Relaxed surfaces of AlCo5Si2 (Immm)

Miller indices refer to the conventional cell with roughly a = 2.8 Å, b = 3.9 Å, c = 15.8 Å. A slab's termination, or an adsorbate's site, needn't be the most stable one. Unless it was free, the lattice is the bulk crystal's, which may come from another functional.

A (001) slab (2 Al, 10 Co and 4 Si atoms, net moment 12.1 μB), relaxed in r2SCAN with the first 8 atoms held:
16
Lattice="2.7794 0 0 0 3.9152 0 0 0 27.9348" pbc="T T F"
Co 1.39 0 10.989
Si 0 1.958 11.065
Al 0 0 13
Co 1.39 1.958 13
Si 0 1.958 14.935
Co 1.39 0 15.01
Co 1.39 1.958 16.872
Co 0 0 17.053
Si 1.39 0 7.033
Co 0 1.958 7.076
Co 0 0 8.962
Co 1.39 1.958 9.083
Co 0 1.958 18.878
Si 1.39 0 18.991
Co 0 0 20.78
Al 1.39 1.958 21.079

A (114) slab (6 Al, 30 Co and 12 Si atoms, net moment 37.3 μB), relaxed in r2SCAN:
48
Lattice="4.8015 0 0 0.817 9.1297 0 0 0 23.9467" pbc="T T F"
Al 0.729 5.72 6.921
Si 3.964 7.979 6.995
Co 3.945 1.121 7.086
Co 1.548 1.218 7.136
Co 4.81 3.37 7.108
Si 2.441 3.467 7.05
Co 3.128 5.767 7.081
Co 1.575 8.043 7.15
Co 3.191 2.288 9.04
Si 0.795 2.38 9.036
Co 1.573 4.62 9.029
Al 3.973 4.62 8.989
Si 2.377 6.83 8.986
Co 4.779 6.928 9.043
Co 3.158 9.101 8.984
Co 4.753 0.117 9.071
Co 1.573 7.978 10.945
Co 1.575 1.188 10.968
Si 3.974 1.263 11.031
Al 2.375 3.507 10.992
Co 4.776 3.502 10.984
Si 0.781 5.736 10.952
Co 3.185 5.811 11.001
Co 3.973 8.148 11.034
Co 4.758 0.07 12.946
Si 3.97 4.618 12.916
Co 4.787 6.863 12.912
Si 2.362 0.146 12.995
Al 0.768 2.374 12.955
Co 3.167 2.379 12.962
Co 1.567 4.693 12.979
Co 2.386 7.033 13.002
Co 1.57 1.261 14.918
Si 2.347 3.501 14.911
Co 4.753 3.594 14.907
Co 3.191 5.765 14.876
Co 3.982 8.084 14.904
Al 3.97 1.261 14.958
Co 0.801 5.91 14.963
Si 1.582 8.181 14.96
Co 3.134 2.512 16.839
Co 1.595 4.663 16.811
Co 2.385 6.969 16.796
Co 0.014 0.115 16.866
Si 0.701 2.415 16.897
Co 3.998 4.76 16.861
Al 2.413 0.162 17.025
Si 4.797 7.032 16.952

A (010) slab (6 Al, 30 Co and 12 Si atoms, net moment 36.4 μB), relaxed in r2SCAN:
48
Lattice="2.7794 0 0 0 15.8499 0 0 0 23.8081" pbc="T T F"
Al 0 0 6.857
Co 0 4.091 7.034
Co 0 7.925 6.968
Co 0 11.759 7.034
Co 1.39 2.097 7.106
Si 1.39 6.009 7.071
Si 1.39 9.841 7.071
Co 1.39 13.753 7.106
Co 1.39 0 8.947
Si 0 1.912 8.948
Si 0 13.938 8.948
Co 1.39 3.869 8.951
Co 0 5.921 9.025
Al 1.39 7.925 8.963
Co 0 9.928 9.025
Co 1.39 11.981 8.951
Al 0 0 10.898
Co 1.39 2.011 10.896
Co 0 4.049 10.922
Co 0 11.8 10.922
Co 1.39 13.839 10.896
Si 1.39 5.993 10.959
Co 0 7.925 10.953
Si 1.39 9.857 10.959
Si 0 1.932 12.849
Si 0 13.918 12.849
Co 1.39 0 12.855
Co 1.39 3.875 12.886
Co 0 5.914 12.912
Al 1.39 7.925 12.91
Co 0 9.936 12.912
Co 1.39 11.974 12.886
Al 0 0 14.845
Co 1.39 2.003 14.783
Co 1.39 13.846 14.783
Co 0 4.056 14.857
Si 1.39 6.013 14.86
Co 0 7.925 14.861
Si 1.39 9.837 14.86
Co 0 11.794 14.857
Si 0 1.916 16.738
Co 0 5.828 16.703
Co 0 10.022 16.703
Si 0 13.934 16.738
Co 1.39 0 16.84
Co 1.39 3.834 16.774
Co 1.39 12.016 16.774
Al 1.39 7.925 16.951

A (112) slab (5 Al, 25 Co and 10 Si atoms, net moment 30.9 μB), relaxed in r2SCAN with the first 16 atoms held:
40
Lattice="4.8015 0 0 -0.7919 8.2426 0 0 0 24.408" pbc="T T F"
Co 1.584 6.373 10.304
Al 3.984 6.373 10.304
Co 3.18 4.129 10.84
Si 0.779 4.201 10.861
Co 2.376 1.853 11.368
Co -0.025 2.028 11.418
Si 0.779 7.922 11.925
Co 3.18 7.994 11.946
Co -0.025 5.75 12.483
Al 2.376 5.75 12.483
Co 1.571 3.506 13.019
Si 3.972 3.578 13.04
Co 0.767 1.23 13.547
Co 3.167 1.404 13.597
Si 3.972 7.299 14.104
Co 1.571 7.371 14.125
Co 0.891 3.114 7.184
Co 3.289 3.089 7.199
Si 0.02 0.927 7.524
Co 2.413 0.98 7.701
Al 0.752 6.941 7.981
Co 3.158 7.073 8.173
Si 2.398 4.876 8.549
Co -0.029 4.739 8.67
Co 4.019 2.452 9.253
Co 1.621 2.651 9.275
Si 3.203 0.272 9.769
Co 0.816 0.374 9.781
Co 3.16 5.12 14.644
Al 0.756 5.133 14.679
Co -0.087 2.887 15.132
Si 2.306 2.988 15.184
Co 4.026 0.602 15.804
Co 1.641 0.728 15.824
Co -0.07 6.775 16.235
Si 2.3 6.688 16.305
Co 1.577 4.481 16.801
Al 3.972 4.542 16.936
Co 3.035 2.274 17.209
Si 0.642 2.325 17.291
